Relaxed structures from a DFT study of these cases:
- HfCl4 adsorbed on a full inhibitor layer of butylphosphonic acid (bound by BuPO3H2 → PC4H10O3* + H*; 3.8 per nm²) on bare C54-TiSi2(001)
- the reaction [C4H9O3P]H* + HfCl4 → [C4H9O3P]HfCl3* + HCl at a full inhibitor layer of butylphosphonic acid (bound by BuPO3H2 → PC4H10O3* + H*; 3.8 per nm²) on bare C54-TiSi2(001)
- HfCl4 adsorbed on a full inhibitor layer of butylphosphonic acid (bound by BuPO3H2 → PC4H10O3* + H*; 3.8 per nm²), less one molecule per cell, on bare C54-TiSi2(001)
- the reaction HfCl4 → HfCl3* + Cl* at a full inhibitor layer of butylphosphonic acid (bound by BuPO3H2 → PC4H10O3* + H*; 3.8 per nm²), less one molecule per cell, on bare C54-TiSi2(001)

They can include metastable forms and reference structures, such as a clean host or a free molecule. Learned potentials proposed many of the starting structures, and made any amorphous part.

A slab (C20Cl4H55HfO15P5Si64Ti32), relaxed in r2SCAN+rVV10 with the first 48 atoms held:
196
Lattice="12.5473 0 0 -1.763 12.492 0 0 0 27.5" pbc="T T F"
Si 4.962 0.254 6
Ti 2.242 0.781 6
Si 12.07 1.307 6
Si 9.447 1.816 6
Ti 6.727 2.342 6
Si 4.008 2.869 6
Si 1.384 3.377 6
Ti 11.212 3.904 6
Si 8.493 4.43 6
Si 5.869 4.939 6
Ti 3.15 5.465 6
Si 0.43 5.992 6
Si 10.354 6.5 6
Ti 7.634 7.027 6
Si 4.915 7.553 6
Si 2.292 8.062 6
Ti -0.428 8.588 6
Si 9.4 9.115 6
Si 6.776 9.623 6
Ti 4.057 10.15 6
Si 1.338 10.676 6
Si -1.286 11.184 6
Ti 8.542 11.711 6
Si 5.822 12.238 6
Ti 0 0 8.127
Si 9.828 0.527 8.127
Si 7.204 1.035 8.127
Ti 4.485 1.562 8.127
Si 1.765 2.088 8.127
Si 11.689 2.596 8.127
Ti 8.97 3.123 8.127
Si 6.25 3.65 8.127
Si 3.627 4.158 8.127
Ti 0.907 4.684 8.127
Si 10.735 5.211 8.127
Si 8.112 5.719 8.127
Ti 5.392 6.246 8.127
Si 2.673 6.773 8.127
Si 0.049 7.281 8.127
Ti 9.877 7.808 8.127
Si 7.158 8.334 8.127
Si 4.534 8.842 8.127
Ti 1.815 9.369 8.127
Si -0.905 9.896 8.127
Si 9.019 10.404 8.127
Ti 6.299 10.931 8.127
Si 3.58 11.457 8.127
Si 0.956 11.965 8.127
Si 8.161 2.03 10.226
Si 5.248 2.712 10.217
Ti 2.674 3.123 10.23
Si 9.843 4.249 10.221
Ti 8.079 9.365 10.241
Si 2.722 10.413 10.245
Si 9.915 11.362 10.235
Si 3.564 0.545 10.336
Si 0.904 1.044 10.279
Ti 10.76 1.541 10.324
Si -0.007 3.629 10.252
Si 4.441 5.201 10.252
Si 1.835 5.683 10.322
Ti -0.877 6.258 10.281
Si 8.939 6.796 10.281
Si 6.329 7.263 10.303
Ti 3.617 7.784 10.308
Si 0.886 8.314 10.276
Si 10.801 8.854 10.275
Si 5.343 9.91 10.263
Ti 0.046 10.93 10.28
Si 7.26 11.914 10.339
Ti 4.512 12.488 10.356
Ti 7.169 4.655 10.469
Si 6.558 1.998 12.024
H 3.948 12.201 12.127
Si 10.295 3.14 12.232
Si 11.323 -0.001 12.256
Si -0.304 4.862 12.282
Si 4.28 6.382 12.304
Si 3.133 9.256 12.297
Si 0.545 9.514 12.343
Si 2.883 1.834 12.36
Si 2.175 4.335 12.423
Si 11.417 7.654 12.402
Si 8.479 8.07 12.371
Si -0.508 12.344 12.372
Ti 9.595 5.58 12.472
Ti 5.837 8.667 12.466
Si 7.764 10.512 12.458
Si 5.375 11.232 12.46
Ti 2.129 11.616 12.491
Ti 0.296 2.32 12.568
Ti 4.799 3.884 12.562
Si 6.767 6.114 12.609
Ti 1.401 6.971 12.564
Ti 10.338 10.034 12.561
Ti 8.859 0.848 12.688
Si 8.004 3.586 12.904
H 4.025 2.111 13.358
H -0.209 7.067 13.593
H 5.632 12.266 13.637
H 6.911 5.92 14.084
O 2.41 11.899 14.326
O 9.756 1.169 14.44
O 12.068 2.243 14.378
O 2.136 7.121 14.399
O 5.17 3.943 14.501
O 7.671 3.581 14.551
Cl 10.098 5.794 14.697
O 10.171 9.673 14.767
Cl 5.675 8.444 14.898
Hf 8.096 9.179 14.935
P 10.952 1.665 15.277
H 3.92 5.246 15.307
O -0.881 11.626 15.328
P 6.334 3.413 15.396
O -0.021 9.262 15.546
H 12.366 0.018 15.748
P -1.242 10.221 15.716
P 2.339 6.745 15.847
H 0.854 9.74 15.801
H 3.65 1.469 15.933
O 6.166 2.01 15.854
H 9.915 3.685 15.941
P 2.569 11.743 15.857
H 0.568 5.256 15.95
O 3.349 5.56 16.036
Cl 7.402 11.097 16.039
H 6.107 0.409 16.083
O 11.574 0.55 16.149
O 4.068 11.951 16.239
H 2.329 0.373 16.326
H 0.046 6.89 16.324
O 2.135 10.364 16.316
H 6.26 5.564 16.381
C 3.375 0.6 16.542
C 10.395 2.86 16.468
C 0.814 6.143 16.547
H 2.691 8.873 16.479
C 6.546 4.573 16.747
O 2.931 7.912 16.674
Cl 8.399 7.683 16.753
H 11.312 3.252 16.922
H 7.621 4.627 16.946
H 8.467 2.13 17.089
C 10.743 10.104 17.406
C 9.457 2.271 17.531
H 9.777 10.613 17.485
H 10.568 9.047 17.622
H 9.803 1.279 17.837
H 2.707 2.868 17.753
H 4.727 4.063 17.8
H 5.489 7.007 17.933
C 3.587 0.927 18.017
C 5.792 4.193 18.021
C 0.854 5.816 18.045
H 4.62 1.249 18.174
H 0.203 10.282 18.208
H -0.707 11.783 18.195
H 0.025 5.135 18.262
H 1.77 5.267 18.29
H 1.597 1.667 18.376
H 6.159 3.221 18.361
H 9.264 4.216 18.449
C -0.792 10.707 18.382
C 2.629 2.032 18.459
H 3.435 0.036 18.637
H -0.214 7.557 18.693
H 1.53 7.748 18.73
C 9.382 3.173 18.765
H 4.112 6.323 18.788
C 5.184 6.524 18.864
C 0.722 7.043 18.942
H 11.533 3.235 19.126
C 5.955 5.237 19.126
H 8.484 2.923 19.339
H 7.021 5.461 19.25
C 10.603 3.042 19.668
H 5.334 7.246 19.668
C -1.199 10.472 19.832
C 2.897 2.526 19.873
H 3.899 2.956 19.95
H -1.271 9.394 20.013
H 10.344 10.877 19.994
H 10.672 2.033 20.08
H 5.62 4.802 20.073
H 2.179 3.294 20.172
C 0.734 6.672 20.418
H 10.561 3.743 20.503
H 2.834 1.711 20.597
H -0.077 5.978 20.656
H 1.675 6.187 20.689
H 0.79 10.701 20.664
H -0.169 12.181 20.668
C -0.217 11.099 20.81
H 0.619 7.552 21.053
H -0.506 10.911 21.846
